Relaxed crystal structures

MnRh3 (Pm-3m), relaxed in revTPSS:
{"group": "Pm-3m", "cell": {"a": 3.761}, "sites": [["Mn", "1a", 0, 0, 0], ["Rh", "3c", 0, 0.5, 0.5]]}

Mn3RhAs4 (P2/m), relaxed in r2SCAN:
{"group": "P2/m", "cell": {"a": 5.609, "b": 3.793, "c": 6.5, "beta": 90.16}, "sites": [["Mn", "1a", 0, 0, 0], ["Mn", "1d", 0.5, 0, 0], ["Mn", "1f", 0, 0.5, 0.5], ["Rh", "1h", 0.5, 0.5, 0.5], ["As", "2m", 0.2648, 0, 0.3374], ["As", "2n", 0.257, 0.5, 0.8333]]}

Mn3RhAs4 (Pm), relaxed in r2SCAN:
{"group": "Pm", "cell": {"a": 5.618, "b": 3.588, "c": 6.23, "beta": 90.4}, "sites": [["Mn", "1a", 0, 0, 0], ["Mn", "1a", 0.5, 0, 0.071], ["Mn", "1b", 0.5106, 0.5, 0.5003], ["Rh", "1b", 0.003, 0.5, 0.5855], ["As", "1a", 0.2917, 0, 0.7033], ["As", "1a", 0.789, 0, 0.3666], ["As", "1b", 0.2224, 0.5, 0.2058], ["As", "1b", 0.7121, 0.5, 0.8757]]}
